Relaxed structures from a DFT study of one Zr atom on free-standing monolayer 1T-HfS2 with two S vacancies, one in each face and as close as they can be

They can include metastable forms and reference structures, such as a clean host or a free molecule. Learned potentials proposed many of the starting structures, and made any amorphous part.

A slab (Hf16S30Zr, net moment 2 μB), relaxed in r2SCAN+rVV10:
47
Lattice="14.5334 0 0 -7.2667 12.5863 0 0 0 17" pbc="T T F"
S 0.885 2.698 6.532
S 11.792 2.642 6.79
S 4.587 2.663 6.772
S -0.904 5.798 6.795
S 2.751 5.805 6.783
S 9.979 5.751 6.835
S -4.578 11.992 6.818
S -0.91 12.08 6.842
S 8.182 2.596 6.878
S 6.378 5.799 6.881
S -2.744 8.904 6.864
S 0.919 8.932 6.889
S 8.162 8.957 6.882
S 4.54 8.982 6.976
S 2.782 11.995 6.95
Hf 2.586 1.632 8.028
Hf -0.778 1.764 8.168
Hf 0.928 4.646 8.232
Hf -2.656 4.674 8.244
Hf -0.911 7.809 8.244
Hf 6.305 1.622 8.324
Hf 10.033 1.598 8.293
Hf 4.484 4.67 8.257
Hf 8.176 4.695 8.314
Hf 2.664 7.738 8.289
Hf 10.049 7.75 8.272
Hf -2.709 11.045 8.265
Hf 0.809 11.033 8.325
Hf 6.331 7.803 8.358
Hf -6.187 10.867 8.352
Hf 4.282 10.86 8.573
S 12.045 0.514 9.57
S 4.377 0.56 9.65
S 8.173 0.546 9.733
S 2.764 3.618 9.714
S 10.023 3.655 9.74
S 0.884 6.741 9.733
S -2.718 6.81 9.74
S -0.949 9.959 9.727
S 6.414 10.097 9.69
S -0.901 3.674 9.751
S 6.346 3.674 9.753
S 4.528 6.813 9.763
S 8.195 6.81 9.753
S -4.516 9.974 9.786
S 2.583 9.889 9.892
Zr 0.92 2.193 10.468

A slab (Hf16S30Zr), relaxed in r2SCAN+rVV10:
47
Lattice="14.5334 0 0 -7.2667 12.5863 0 0 0 17" pbc="T T F"
S 0.896 2.579 6.738
S -4.589 12.077 6.739
S 11.714 2.626 6.762
S 4.604 2.661 6.772
S -0.936 5.755 6.783
S 2.757 5.784 6.798
S 9.977 5.763 6.797
S 8.129 8.836 6.763
S -2.753 8.902 6.783
S 0.923 8.926 6.824
S -0.881 12.085 6.798
S 8.169 2.615 6.851
S 6.347 5.772 6.852
S 4.535 8.995 6.874
S 2.789 12.02 6.874
Hf 2.849 1.648 8.063
Hf -0.966 1.697 8.097
Hf -6.282 10.904 8.099
Hf 0.91 4.749 8.187
Hf -0.925 7.859 8.199
Hf -2.701 11.004 8.187
Hf 10.017 1.543 8.289
Hf 6.422 1.567 8.3
Hf 8.163 4.715 8.292
Hf 11.753 4.727 8.253
Hf 4.566 4.782 8.3
Hf 9.968 7.818 8.253
Hf 2.725 7.863 8.254
Hf 6.343 7.907 8.29
Hf 0.903 11.019 8.254
Hf 4.445 10.959 8.49
S 4.448 0.527 9.624
S -0.866 3.58 9.649
S 2.678 3.592 9.625
S -4.601 10.049 9.649
S 8.154 0.503 9.746
S 11.843 0.606 9.732
S 6.352 3.67 9.735
S 9.999 3.683 9.724
S -2.724 6.82 9.682
S 0.88 6.79 9.657
S 4.51 6.814 9.747
S 8.187 6.822 9.724
S -0.949 9.957 9.657
S 6.444 9.957 9.733
S 2.683 9.942 9.827
Zr 6.826 12.335 10.262

A slab (Hf16S30Zr), relaxed in r2SCAN+rVV10:
47
Lattice="14.5334 0 0 -7.2667 12.5863 0 0 0 17" pbc="T T F"
S 8.215 2.648 6.494
S 6.338 5.823 6.522
S 10.02 5.808 6.519
S -2.763 8.963 6.512
S 0.922 8.957 6.531
S -0.93 12.097 6.491
S 4.431 2.629 6.572
S 11.974 2.584 6.633
S -0.833 5.737 6.619
S 2.635 5.79 6.613
S 4.557 9.053 6.587
S 8.156 9.068 6.599
S -4.677 12.145 6.625
S 2.839 12.072 6.585
Hf 6.394 1.63 7.896
Hf 8.175 4.759 7.927
Hf -0.942 7.955 7.928
Hf -2.739 11.056 7.944
Hf 0.923 11.091 7.92
Hf 10.028 1.592 7.982
Hf -2.744 4.759 7.992
Hf 4.545 4.771 7.962
Hf 6.361 7.933 7.979
Hf 9.941 7.909 7.976
Hf 2.785 7.96 7.964
Hf 2.794 1.538 8.156
Hf 0.914 4.944 8.248
Hf 4.528 11.048 8.22
Hf -6.361 11.051 8.231
Hf 13.535 1.6 8.323
S 8.133 0.568 9.384
S 2.72 3.722 9.447
S 6.361 3.697 9.373
S 9.976 3.731 9.405
S 4.517 6.84 9.42
S 8.186 6.819 9.407
S -2.725 6.876 9.389
S -0.912 10.025 9.367
S 4.593 0.53 9.454
S 0.886 6.989 9.503
S -4.52 9.993 9.502
S 2.682 10.016 9.503
S 11.643 0.633 9.646
S -0.912 3.724 9.56
S 6.349 9.8 9.602
S 1.028 0.636 9.65
Zr 6.343 12.05 10.509

A slab (Hf16S30Zr), relaxed in r2SCAN+rVV10:
47
Lattice="14.5334 0 0 -7.2667 12.5863 0 0 0 17" pbc="T T F"
S 8.197 8.366 6.623
S 11.651 2.768 7.024
S 9.906 5.616 6.972
S 4.496 8.89 7.011
S 8.108 2.573 7.117
S 6.296 5.602 7.084
S 0.885 8.933 7.069
S -2.743 8.995 7.079
S -0.967 12.102 7.14
S 2.743 12.05 7.079
S 4.535 2.628 7.219
S 2.669 5.67 7.186
S -0.869 5.781 7.178
S -4.712 12.252 7.325
S 0.724 2.419 7.677
Hf -5.851 10.227 8.009
Hf 6.401 7.748 8.302
Hf 9.896 1.605 8.473
Hf 10.087 7.612 8.461
Hf 2.671 7.792 8.466
Hf -0.97 7.878 8.525
Hf 4.305 10.836 8.52
Hf 0.828 10.995 8.497
Hf 8.207 4.708 8.587
Hf -2.838 4.982 8.594
Zr 0.152 0.041 8.687
Hf 6.409 1.583 8.705
Hf 4.58 4.777 8.717
Hf -2.667 10.997 8.656
Hf 2.958 1.738 8.78
Hf 13.114 2.372 8.846
Hf 0.852 4.833 8.803
S 6.637 10.182 9.374
S 12.116 0.388 9.794
S 8.132 6.819 9.907
S 8.251 0.494 10.032
S 9.995 3.61 10.008
S 4.608 6.935 9.963
S -4.501 9.819 9.954
S 2.711 9.941 10.012
S -0.887 9.987 10.026
S 6.387 3.672 10.107
S -2.689 6.96 10.119
S 0.921 6.966 10.054
S 4.555 0.496 10.159
S 2.739 3.752 10.185
S -0.988 4.142 10.377

A slab (Hf16S30Zr), relaxed in r2SCAN+rVV10:
47
Lattice="14.5334 0 0 -7.2667 12.5863 0 0 0 17" pbc="T T F"
S 4.641 2.682 6.404
S 0.859 2.529 6.492
S 8.16 2.645 6.51
S 11.808 2.585 6.494
S -0.93 5.74 6.477
S 2.744 5.739 6.451
S 6.369 5.748 6.51
S 9.977 5.763 6.51
S -2.763 8.914 6.478
S 0.909 8.918 6.469
S 4.568 8.91 6.458
S 8.141 8.937 6.494
S -4.649 12.069 6.492
S -0.927 12.097 6.451
S 2.733 12.091 6.458
Hf 2.898 1.676 7.685
Hf 2.734 7.828 7.849
Hf 0.878 11.044 7.849
Hf 4.576 11.035 7.841
Hf 9.939 1.581 7.905
Hf 13.555 1.594 7.851
Hf 0.906 4.733 7.908
Hf 6.336 7.821 7.905
Hf -0.903 7.872 7.881
Hf 8.155 10.945 7.851
Hf -2.717 11.009 7.909
Hf 6.404 1.585 7.977
Hf -2.741 4.747 7.967
Hf 8.185 4.728 8.004
Hf 4.573 4.758 7.977
Hf -4.528 7.842 7.968
S 4.453 0.553 9.305
S -0.887 3.569 9.349
S 2.703 3.584 9.305
S 0.905 6.806 9.329
S -4.621 10.038 9.35
S -0.922 9.971 9.329
S 8.184 0.492 9.391
S 6.35 3.669 9.432
S 10.01 3.659 9.402
S -2.701 6.833 9.383
S 4.515 6.846 9.391
S 8.171 6.843 9.402
S 2.702 9.953 9.381
S 11.811 0.6 9.466
S 6.422 9.932 9.467
Zr 4.55 11.021 10.596

A slab (Hf16S30Zr, net moment 2 μB), relaxed in r2SCAN+rVV10:
47
Lattice="14.5334 0 0 -7.2667 12.5863 0 0 0 17" pbc="T T F"
S 4.666 2.695 6.441
S -0.894 12.055 6.545
S 0.841 2.523 6.593
S 8.231 2.646 6.612
S 11.777 2.607 6.596
S -0.951 5.753 6.582
S 2.738 5.787 6.554
S 6.388 5.802 6.632
S 9.98 5.769 6.638
S -2.768 8.909 6.604
S 0.892 8.944 6.558
S 8.15 8.926 6.62
S 4.578 8.976 6.649
S -4.657 12.06 6.605
S 2.783 12.055 6.564
Hf 2.939 1.686 7.728
Hf 0.91 4.738 7.943
Hf 6.472 1.537 7.985
Hf 13.492 1.627 7.977
Hf 4.569 4.781 8.018
Hf -0.859 7.897 7.976
Hf 2.695 7.918 7.986
Hf 8.186 10.884 8.02
Hf -2.668 11.034 7.97
Hf 9.993 1.46 8.121
Hf 8.172 4.664 8.115
Hf 11.783 4.724 8.076
Hf 10.021 7.809 8.097
Hf 6.307 7.863 8.101
Hf 0.963 11.06 8.083
Hf 4.401 11.017 8.183
S 2.709 3.579 9.347
S 4.45 0.578 9.359
S -0.888 3.602 9.446
S 0.886 6.773 9.431
S 10.004 3.649 9.535
S 6.323 3.664 9.478
S -2.695 6.827 9.491
S 4.507 6.799 9.501
S 8.173 6.832 9.509
S -4.582 10.03 9.458
S -0.932 9.976 9.464
S 6.367 10.032 9.494
S 8.054 0.572 9.587
S 11.95 0.587 9.602
S 2.681 9.845 9.589
Zr 2.725 12.078 10.559

A slab (Hf16S30Zr), relaxed in r2SCAN+rVV10:
47
Lattice="14.5334 0 0 -7.2667 12.5863 0 0 0 17" pbc="T T F"
S 11.694 2.884 6.635
S 7.889 2.798 6.812
S 4.52 2.667 6.989
S -0.909 5.905 7.015
S 9.832 5.91 7.025
S 0.874 2.604 7.084
S 6.266 5.741 7.102
S 2.687 5.799 7.121
S 4.575 8.668 7.118
S -0.971 12.021 7.131
S -2.822 9.009 7.169
S 0.918 8.985 7.157
S 8.051 8.966 7.316
S -4.94 12.056 7.538
S 3.112 12.077 7.514
Hf 9.813 1.884 7.96
Hf -1.184 2.052 8.179
Hf 2.905 1.73 8.424
Hf -2.825 4.97 8.351
Hf 6.396 1.582 8.481
Hf 8.096 4.742 8.497
Hf 0.861 4.843 8.516
Hf -0.955 7.951 8.543
Hf 4.506 4.733 8.596
Hf 9.988 7.85 8.638
Hf 2.669 7.853 8.611
Hf 0.864 11.041 8.627
Hf 6.348 7.633 8.722
Hf 4.739 10.492 8.67
Hf -2.762 11.044 8.654
Hf 8.159 10.668 9.027
S 6.181 12.496 9.348
S 8.289 0.735 9.826
S 10.044 3.574 9.754
S -1.062 3.708 9.863
S 4.513 0.63 9.98
S 2.602 3.627 9.972
S 6.341 3.664 9.964
S -2.706 6.808 10.01
S 0.818 6.844 10.026
Zr 10.692 0.046 10.083
S 4.427 6.711 10.103
S 8.231 6.677 10.1
S -0.903 10.032 10.074
S 2.78 10.059 10.108
S -4.48 9.895 10.269
S 6.327 9.568 10.365

A slab (Hf16S30Zr), relaxed in r2SCAN+rVV10:
47
Lattice="14.5334 0 0 -7.2667 12.5863 0 0 0 17" pbc="T T F"
S 11.698 2.885 6.425
S 7.938 2.804 6.527
S 2.564 12.098 6.596
S 4.481 2.806 6.679
S -0.92 5.891 6.73
S 9.88 5.919 6.721
S -1.097 12.126 6.712
S 2.659 5.897 6.836
S -2.848 8.994 6.815
S 0.871 8.971 6.769
S 0.78 2.603 6.85
S 6.32 5.91 6.931
S 8.031 8.939 7.15
S -4.948 12.087 7.22
Hf 9.837 1.785 7.675
S 4.716 9.211 7.791
Hf 13.276 1.962 8.041
Hf 6.327 1.661 8.134
Hf 2.853 1.8 8.08
Hf -2.817 4.914 8.08
Hf 0.767 11.116 8.13
Hf 0.835 4.832 8.21
Hf 8.145 4.781 8.195
Hf -0.983 7.987 8.203
Hf 4.508 4.886 8.305
Hf 2.533 7.93 8.327
Hf -2.782 11.077 8.275
Hf -4.494 7.834 8.367
Zr 4.113 11.546 8.436
Hf 6.56 7.67 8.756
Hf 8.244 10.685 8.773
S 6.4 12.404 9.123
S 8.238 0.73 9.437
S 10.047 3.554 9.433
S 4.492 0.68 9.619
S -1.043 3.728 9.638
S 6.336 3.689 9.637
S 2.631 3.681 9.656
S -2.639 6.824 9.69
S 0.796 6.886 9.746
S -0.973 10.066 9.66
S 4.396 6.766 9.901
S 2.395 10.232 9.87
S 8.422 6.553 9.952
S -4.362 9.909 9.976
Hf 4.525 9.143 10.375
S 6.889 9.518 10.575

A slab (Hf16S30Zr), relaxed in r2SCAN+rVV10:
47
Lattice="14.5334 0 0 -7.2667 12.5863 0 0 0 17" pbc="T T F"
S 2.166 12.169 6.047
S 7.934 2.833 6.428
S 12.048 1.375 6.623
S 4.49 2.95 6.609
S 0.768 8.9 6.558
S 0.897 2.861 6.663
S -0.988 5.826 6.747
S -1.301 12.121 6.674
S 2.73 5.942 6.774
S 6.415 5.937 6.824
S 10.068 5.906 6.855
S -2.843 9.073 6.915
S 4.765 9.07 7.267
S 8.166 9.069 7.256
Zr 4.144 11.522 7.493
Hf 9.631 1.61 7.586
Hf 0.786 11.093 7.796
S 1.388 0.013 7.958
Hf 6.222 1.711 7.997
Hf 2.821 2.078 8.08
Hf -0.643 1.504 8.164
Hf 8.179 4.798 8.152
Hf 0.899 4.927 8.168
Hf -0.893 7.967 8.162
Hf 2.597 8.062 8.151
Hf -2.686 4.994 8.34
Hf 4.571 5.045 8.271
Hf -4.487 7.919 8.462
Hf -2.608 10.998 8.475
Hf 6.624 7.687 8.685
S 10.144 3.378 9.231
Hf 7.917 10.548 9.181
S 8.12 0.66 9.26
S 2.582 10.427 9.309
S 4.388 0.721 9.49
S -0.936 3.525 9.514
S 5.75 12.059 9.483
S 6.336 3.719 9.559
S 2.672 3.858 9.69
S 0.896 6.996 9.669
S -0.792 10.068 9.662
S -2.579 6.854 9.83
S 4.411 7.039 9.811
Hf 4.814 9.608 9.812
S 8.481 6.493 9.923
S -4.373 9.966 10.008
S 6.946 9.163 10.953

A slab (Hf16S30Zr), relaxed in r2SCAN+rVV10:
47
Lattice="14.5334 0 0 -7.2667 12.5863 0 0 0 17" pbc="T T F"
Zr 11.714 0.507 6.49
S 0.874 2.625 7.441
S 11.743 2.795 7.355
S 2.503 11.963 7.399
S 6.438 11.99 7.353
S 4.601 2.702 7.496
S 8.121 2.662 7.496
S 8.128 8.849 7.548
S 4.5 8.887 7.498
S -0.942 5.788 7.595
S 2.698 5.774 7.609
S 6.332 5.778 7.633
S 9.932 5.802 7.617
S -2.778 8.901 7.627
S 0.839 8.882 7.592
S -4.579 12.067 7.554
S -0.977 12.07 7.579
Hf 13.526 1.64 8.679
Hf 9.937 1.577 8.779
Hf 2.846 1.657 8.752
Hf 8.102 10.91 8.847
Hf 4.496 11.009 8.77
Hf 6.392 1.545 9.035
Hf 0.857 4.731 9.007
Hf 11.766 4.675 9.018
Hf 2.659 7.905 9.024
Hf -2.756 11.012 9.037
Hf 0.892 11.02 9.021
Hf 8.171 4.721 9.081
Hf 4.524 4.769 9.071
Hf 9.981 7.838 9.105
Hf -0.951 7.863 9.073
Hf 6.31 7.875 9.057
S 4.438 0.588 10.386
S 8.224 0.556 10.412
S -0.936 3.484 10.367
S 2.658 3.566 10.38
S 9.981 3.553 10.415
S -4.667 10.039 10.429
S 2.769 10.031 10.401
S 6.285 10.098 10.377
S 6.324 3.655 10.468
S -2.759 6.772 10.506
S 0.879 6.788 10.48
S 4.487 6.85 10.488
S 8.117 6.829 10.51
S -0.949 9.984 10.477

A slab (Hf16S30Zr), relaxed in r2SCAN+rVV10:
47
Lattice="14.5334 0 0 -7.2667 12.5863 0 0 0 17" pbc="T T F"
Zr 6.317 9.922 6.468
S 6.317 12.177 7.356
S 0.894 2.689 7.464
S 4.575 2.73 7.506
S 8.059 2.73 7.506
S 11.739 2.689 7.464
S 4.398 8.83 7.479
S 8.235 8.83 7.479
S -4.623 12.088 7.512
S 2.723 12.088 7.512
S -0.95 5.793 7.629
S 2.681 5.789 7.628
S 6.317 5.811 7.613
S 9.952 5.789 7.628
S -2.759 8.915 7.59
S 0.86 8.915 7.59
S -0.95 12.107 7.565
Hf -0.95 1.679 8.691
Hf 2.813 1.676 8.757
Hf 9.82 1.676 8.757
Hf 4.584 10.926 8.841
Hf 8.049 10.925 8.841
Hf 6.317 1.584 9.025
Hf 6.317 7.981 8.996
Hf -2.798 11.015 8.968
Hf 0.898 11.015 8.968
Hf 0.884 4.793 9.065
Hf 4.514 4.843 9.108
Hf 8.12 4.843 9.108
Hf 11.75 4.793 9.065
Hf -0.95 7.913 9.066
Hf 2.722 7.927 9.089
Hf 9.912 7.927 9.089
S 4.42 0.589 10.367
S 8.213 0.589 10.367
S -0.95 3.49 10.378
S 2.662 3.582 10.404
S 9.972 3.582 10.404
S -0.95 10.041 10.436
S -4.637 10.088 10.416
S 2.737 10.088 10.416
S 6.317 3.682 10.473
S -2.766 6.839 10.509
S 0.866 6.839 10.509
S 4.515 6.867 10.532
S 8.119 6.867 10.532
S 6.317 10.116 10.475

A slab (Hf16S30Zr), relaxed in r2SCAN+rVV10:
47
Lattice="14.5334 0 0 -7.2667 12.5863 0 0 0 17" pbc="T T F"
S 11.382 2.891 6.763
S 8.196 8.516 6.879
S 9.844 5.717 7.054
S 4.511 8.913 7.118
S 2.691 12.03 7.088
S 8.028 2.617 7.157
S -0.879 5.731 7.202
S 2.708 5.703 7.229
S 6.277 5.689 7.176
S -2.717 8.934 7.221
S 0.892 8.893 7.168
S -0.989 12.071 7.225
S 4.563 2.639 7.271
S 0.94 2.434 7.436
S -4.727 12.127 7.519
Hf -1.351 2.423 8.221
Hf 9.922 1.641 8.417
Hf 6.362 7.778 8.488
Hf -5.89 10.216 8.454
Hf 8.163 4.722 8.648
Hf 11.626 4.929 8.604
Hf 10.098 7.621 8.637
Hf -0.944 7.833 8.615
Hf 2.681 7.812 8.575
Hf 4.302 10.888 8.574
Hf 0.834 11.006 8.556
Zr 0.157 0.126 8.689
Hf 6.434 1.566 8.774
Hf 2.989 1.718 8.799
Hf 0.912 4.799 8.788
Hf 4.572 4.785 8.778
Hf -2.654 10.949 8.804
S 12.161 0.609 9.512
S 6.531 10.268 9.654
S 9.959 3.619 10.009
S 8.115 6.816 10.043
S 8.294 0.518 10.057
S -1.009 3.844 10.131
S 0.928 6.872 10.12
S 4.578 6.914 10.09
S -0.826 9.935 10.116
S 2.731 9.979 10.088
S 4.585 0.501 10.224
S 2.721 3.699 10.23
S 6.368 3.678 10.173
S -2.639 6.84 10.2
S -4.359 9.756 10.238

A slab (Hf16S30Zr, net moment 2 μB), relaxed in r2SCAN+rVV10:
47
Lattice="14.5334 0 0 -7.2667 12.5863 0 0 0 17" pbc="T T F"
S 11.647 2.839 6.633
S 2.584 12.005 6.56
S 8.058 2.731 6.8
S 4.651 2.764 6.756
S 0.892 2.621 6.866
S 8.145 8.759 6.859
S 0.835 8.902 6.907
S 4.493 8.863 6.877
S -0.987 12.051 6.854
S 6.433 12.129 6.898
S -0.956 5.793 6.997
S 2.69 5.801 6.956
S 6.34 5.813 6.984
S 9.941 5.811 7.001
S -2.791 8.896 7.016
S -4.64 12.104 6.952
Hf 13.338 1.781 7.869
Hf 9.888 1.465 8.029
Hf 2.975 1.732 8.035
Hf 8.124 10.749 8.122
Hf 4.377 11.149 8.089
Hf 6.45 1.555 8.283
Hf -2.697 11.064 8.345
Hf 0.942 11.082 8.319
Hf 8.13 4.677 8.444
Hf 0.901 4.793 8.351
Hf 4.531 4.813 8.41
Hf 11.718 4.782 8.415
Hf -0.885 7.941 8.398
Hf 6.226 7.881 8.431
Hf 2.68 8.007 8.365
Hf 9.984 7.836 8.525
S 4.441 0.617 9.707
S -0.98 3.414 9.681
S 10.01 3.486 9.725
S 2.688 3.573 9.712
S 6.287 10.158 9.679
S 8.182 0.609 9.754
S 6.31 3.656 9.82
S 0.872 6.801 9.846
S 2.775 10.042 9.805
S -4.668 10.057 9.763
S -0.908 10.052 9.821
S -2.744 6.798 9.896
S 4.485 6.85 9.879
S 8.097 6.824 9.863
Zr 3.114 12.407 10.44

A slab (Hf16S30Zr), relaxed in r2SCAN+rVV10:
47
Lattice="14.5334 0 0 -7.2667 12.5863 0 0 0 17" pbc="T T F"
S 1.05 2.962 6.39
S 2.254 12.172 6.433
S 4.716 2.818 6.582
S 8.106 2.687 6.739
S -0.999 5.838 6.7
S 2.836 6.015 6.796
S 11.902 2.199 6.913
S 9.961 5.798 6.898
S 6.439 5.939 6.922
S 0.919 8.94 6.924
S -1.012 11.993 6.913
S -2.854 8.99 6.968
Zr 4.618 12.056 7.16
S 8.024 9.071 7.262
S 4.61 9.384 7.469
S -5.878 12.569 7.504
Hf 2.88 1.984 7.848
Hf -0.464 1.738 7.979
Hf 0.938 4.886 8.025
Hf 9.785 1.567 8.133
Hf 6.32 1.599 8.205
Hf 11.828 4.539 8.185
Hf 4.604 4.874 8.238
Hf 8.174 4.702 8.348
Hf -0.949 7.804 8.259
Hf 1.033 11.107 8.278
Hf 2.643 7.917 8.429
Hf 10 7.771 8.454
Hf -2.555 10.907 8.521
Hf 6.385 7.736 8.685
Hf 7.945 10.727 9.015
S 4.29 0.637 9.441
S 5.989 12.521 9.437
S -0.748 3.639 9.512
S 2.674 3.704 9.527
Hf 4.475 10.566 9.649
S 8.088 0.598 9.716
S 10.041 3.566 9.673
S 6.306 3.659 9.691
S -2.693 6.654 9.715
S 0.832 6.774 9.713
S -0.892 9.908 9.828
S 4.416 6.756 9.888
S 8.261 6.668 9.954
S -4.491 9.992 9.954
S 2.264 9.837 10.171
S 6.484 9.476 10.61

A slab (Hf16S30Zr, net moment 2 μB), relaxed in r2SCAN+rVV10:
47
Lattice="14.5334 0 0 -7.2667 12.5863 0 0 0 17" pbc="T T F"
Zr 6.356 10.405 6.532
S 4.695 2.713 7.108
S 11.792 2.628 7.216
S -0.92 5.792 7.247
S 2.749 5.788 7.236
S 0.929 8.927 7.248
S 0.861 2.503 7.31
S 8.225 2.643 7.275
S 9.993 5.791 7.262
S 6.394 5.859 7.269
S -2.748 8.946 7.262
S 8.177 8.926 7.252
S 4.512 8.981 7.285
S -0.898 12.056 7.269
S 2.896 12.042 7.35
S -4.77 12.087 7.433
Hf 2.996 1.742 8.425
Hf 0.945 4.798 8.641
Hf 6.469 1.568 8.678
Hf 9.985 1.555 8.738
Hf 13.462 1.735 8.651
Hf -2.773 4.85 8.729
Hf 4.613 4.864 8.713
Hf -0.9 7.906 8.688
Hf 2.793 7.931 8.744
Hf -2.757 11.003 8.709
Hf 0.971 10.98 8.677
Hf 8.187 4.791 8.759
Hf 9.931 7.927 8.759
Hf 6.347 7.954 8.77
Hf 8.054 10.837 8.834
Hf 4.689 10.968 8.97
S 4.492 0.608 10.05
S 2.735 3.618 10.023
S -0.886 3.644 10.119
S 6.356 3.669 10.114
S 10.021 3.696 10.138
S 0.899 6.801 10.119
S -0.906 10.005 10.123
S 8.186 0.52 10.16
S 11.854 0.608 10.183
S -2.703 6.85 10.167
S 4.524 6.796 10.219
S 8.179 6.803 10.208
S 2.69 9.938 10.228
S -4.516 9.959 10.212
S 6.389 9.904 10.468

A slab (Hf16S30Zr, net moment 2 μB), relaxed in r2SCAN+rVV10:
47
Lattice="14.5334 0 0 -7.2667 12.5863 0 0 0 17" pbc="T T F"
Zr 12.214 0.289 6.532
S 4.723 2.695 7.106
S -2.687 8.878 7.247
S 0.954 8.912 7.247
S 8.196 8.884 7.217
S -0.855 12.058 7.235
S 8.297 2.594 7.267
S 11.843 2.604 7.252
S -0.868 5.718 7.262
S 10.037 5.745 7.262
S 2.749 5.766 7.268
S 6.426 5.788 7.275
S 2.792 11.989 7.284
S -4.645 12.065 7.31
S 0.84 2.396 7.433
S 4.635 9.06 7.351
Hf 3.033 1.708 8.422
Hf -2.613 10.991 8.64
Hf 6.544 1.549 8.71
Hf 0.909 4.682 8.709
Hf 4.617 4.803 8.676
Hf -4.428 7.744 8.731
Hf -0.845 7.839 8.687
Hf 2.752 7.923 8.677
Hf 6.363 7.856 8.738
Hf 8.258 10.776 8.651
Hf 1.023 11.025 8.742
Hf 10.087 1.506 8.769
Hf 13.435 1.543 8.834
Hf 11.855 4.622 8.76
Hf 8.268 4.68 8.759
Hf 4.602 11.15 8.969
S 4.526 0.545 10.021
S 2.797 3.571 10.048
S 6.38 3.654 10.112
S 0.97 6.785 10.123
S 8.236 6.815 10.138
S -0.903 9.949 10.118
S -4.528 9.983 10.119
S 8.172 0.505 10.218
S -0.874 3.681 10.212
S 10.006 3.667 10.208
S -2.661 6.806 10.167
S 4.568 6.814 10.16
S 2.71 9.932 10.228
S 6.478 9.947 10.183
S 11.795 0.567 10.468

A slab (Hf16S30Zr), relaxed in r2SCAN+rVV10:
47
Lattice="14.5334 0 0 -7.2667 12.5863 0 0 0 17" pbc="T T F"
Zr 0.911 0.524 6.491
S 6.187 12.005 7.349
S 11.751 2.642 7.439
S 0.883 2.811 7.354
S -4.411 11.98 7.398
S 4.503 2.678 7.498
S 8.023 2.718 7.496
S 4.496 8.864 7.547
S 8.125 8.902 7.498
S -0.966 5.803 7.594
S 2.694 5.818 7.617
S 6.293 5.794 7.634
S 9.926 5.79 7.61
S -2.747 8.898 7.592
S 0.87 8.917 7.626
S -0.931 12.086 7.579
S 2.669 12.082 7.551
Hf -0.9 1.656 8.677
Hf 9.78 1.671 8.75
Hf 2.686 1.593 8.78
Hf 4.523 10.926 8.845
Hf 8.128 11.024 8.768
Hf 6.233 1.56 9.035
Hf 0.859 4.69 9.018
Hf 11.769 4.746 9.007
Hf -4.567 7.921 9.024
Hf -2.8 11.035 9.021
Hf 0.847 11.027 9.036
Hf 4.452 4.737 9.082
Hf 8.101 4.785 9.072
Hf -0.957 7.878 9.072
Hf 2.643 7.855 9.104
Hf 6.313 7.891 9.056
S 4.4 0.571 10.412
S 8.188 0.604 10.385
S -0.973 3.499 10.366
S 2.644 3.569 10.416
S 9.967 3.581 10.38
S -4.679 10.047 10.401
S 2.759 10.055 10.428
S 6.34 10.116 10.375
S 6.301 3.671 10.469
S -2.787 6.804 10.48
S 0.851 6.788 10.506
S 4.507 6.846 10.509
S 8.138 6.866 10.488
S -0.96 10 10.476

A slab (Hf16S30), relaxed in r2SCAN+rVV10:
46
Lattice="14.5334 0 0 -7.2667 12.5863 0 0 0 17" pbc="T T F"
S 1.052 2.766 6.746
S 11.582 2.766 6.746
S 4.631 2.709 6.94
S 8.003 2.709 6.941
S -0.95 5.903 6.968
S 2.752 5.861 7.028
S 9.882 5.861 7.028
S 6.317 5.781 7.14
S -2.825 8.972 7.123
S 0.925 8.973 7.124
S -0.95 12.054 7.119
S 4.566 8.901 7.228
S 8.067 8.901 7.226
S -4.859 12.065 7.356
S 2.959 12.065 7.356
Hf -0.95 2.125 7.858
Hf 2.896 1.768 8.236
Hf 9.737 1.768 8.238
Hf -2.8 4.873 8.382
Hf 0.9 4.872 8.382
Hf -0.95 7.927 8.51
Hf 6.317 1.582 8.585
Hf 4.515 4.8 8.568
Hf 8.118 4.8 8.568
Hf 2.646 7.817 8.621
Hf 9.988 7.818 8.62
Hf -2.773 11.03 8.575
Hf 0.873 11.03 8.575
Hf 6.317 7.735 8.74
Hf 4.471 10.685 8.802
Hf 8.162 10.685 8.801
S 6.317 12.51 8.793
S -0.95 3.594 9.729
S 2.606 3.619 9.838
S 10.028 3.62 9.838
S 4.413 0.657 9.917
S 8.221 0.657 9.918
S 6.317 3.703 9.987
S -2.698 6.801 9.986
S 0.798 6.801 9.986
S -0.95 10.018 9.995
S 4.43 6.745 10.127
S 8.204 6.745 10.127
S -4.528 9.957 10.173
S 2.628 9.957 10.174
S 6.317 9.76 10.254
